Relaxed structures from a DFT study of the aqueous oxidation of the Si-H bond of Si(OSiH3)(SiH3)2-H (a cluster model of silicon's native oxide) by peracetic acid; 3 further explicit waters

They can include metastable forms and fragments. Learned potentials proposed many of the starting structures.

The reactants' complex (2 C, 20 H, 7 O and 4 Si atoms, singlet), relaxed in B3LYP-D4 in a continuum of water:
33
pbc="F F F"
Si -0.839 2.105 -0.55
O -1.063 0.458 -0.63
Si -2.371 -0.585 -0.509
Si -1.639 -2.797 -0.193
Si -3.818 0.095 1.22
H -3.121 -0.513 -1.794
O 2.418 -1.377 0.125
O 1.352 -1.356 1.078
C 1.161 -0.147 1.649
C 0.116 -0.226 2.718
O 1.776 0.852 1.335
O 1.133 -0.736 -2.037
O 3.75 1.663 -0.472
O 2.697 1.291 -2.971
H -0.966 2.551 0.856
H -1.873 2.777 -1.375
H 0.509 2.396 -1.077
H -2.796 -3.68 -0.5
H -1.224 -3.037 1.211
H -0.518 -3.141 -1.104
H -4.146 1.54 1.087
H -5.076 -0.694 1.122
H -3.211 -0.134 2.555
H 1.932 -1.151 -0.745
H -0.544 0.648 2.632
H -0.464 -1.154 2.661
H 0.629 -0.176 3.692
H 0.346 -0.3 -1.655
H 1.665 -0.005 -2.445
H 3.09 1.264 0.136
H 4.553 1.133 -0.35
H 3.147 1.455 -2.104
H 3.395 0.981 -3.567

The products' complex (2 C, 20 H, 7 O and 4 Si atoms, singlet), relaxed in B3LYP-D4 in a continuum of water:
33
pbc="F F F"
Si 2.456 -0.292 0.726
O 0.925 -0.741 0.321
Si -0.525 -1.351 0.813
Si -1.56 -2.326 -1.073
Si -0.166 -2.866 2.577
H -0.641 1.194 2.317
O -1.466 -0.144 1.448
O -0.782 0.946 -2.177
C 0.445 0.988 -2.269
C 1.222 0.119 -3.212
O 1.193 1.787 -1.536
O 0.01 3.291 0.219
O -0.237 2.039 2.625
O -2.653 1.477 -0.273
H 2.474 1.099 1.232
H 2.96 -1.199 1.788
H 3.317 -0.409 -0.472
H -0.6 -2.452 -2.2
H -2.738 -1.54 -1.525
H -2.034 -3.692 -0.718
H 0.44 -2.183 3.753
H 0.748 -3.959 2.148
H -1.455 -3.475 3.001
H -1.982 1.405 -0.993
H 1.676 -0.699 -2.628
H 2.039 0.686 -3.68
H 0.56 -0.312 -3.972
H -3.46 1.086 -0.64
H 0.664 2.34 -0.864
H -0.04 2.864 1.115
H 0.623 1.787 2.994
H 0.555 4.083 0.341
H -1.97 0.449 0.815

An intermediate (2 C, 20 H, 7 O and 4 Si atoms, singlet), relaxed in B3LYP-D4 in a continuum of water:
33
pbc="F F F"
Si 0.215 -2.779 4.074
O 0.265 -2.534 2.463
Si 0.251 -1.167 1.364
Si -1.296 -2.196 -0.072
Si 2.547 -1.302 0.886
H -0.24 -0.135 2.322
O 0.18 0.586 0.207
O 0.591 0.316 -1.141
C 1.31 1.3 -1.7
C 1.787 0.903 -3.065
O 1.546 2.364 -1.154
O -0.634 4.106 -0.686
O -3.12 1.042 -2.159
O -1.886 1.928 -0.038
H 1.423 -2.231 4.751
H -0.978 -2.129 4.684
H 0.148 -4.238 4.341
H -0.751 -3.497 -0.555
H -1.711 -1.423 -1.274
H -2.538 -2.517 0.69
H 3.307 -1.483 2.157
H 3.144 -0.138 0.178
H 2.825 -2.512 0.059
H -2.394 1.595 -0.849
H 1.311 -0.021 -3.416
H 2.877 0.752 -3.01
H 1.591 1.728 -3.765
H -0.493 4.725 0.049
H 0.227 3.655 -0.814
H -2.894 0.101 -2.251
H -4.088 1.06 -2.091
H -1.501 2.84 -0.27
H -1.023 1.302 0.084
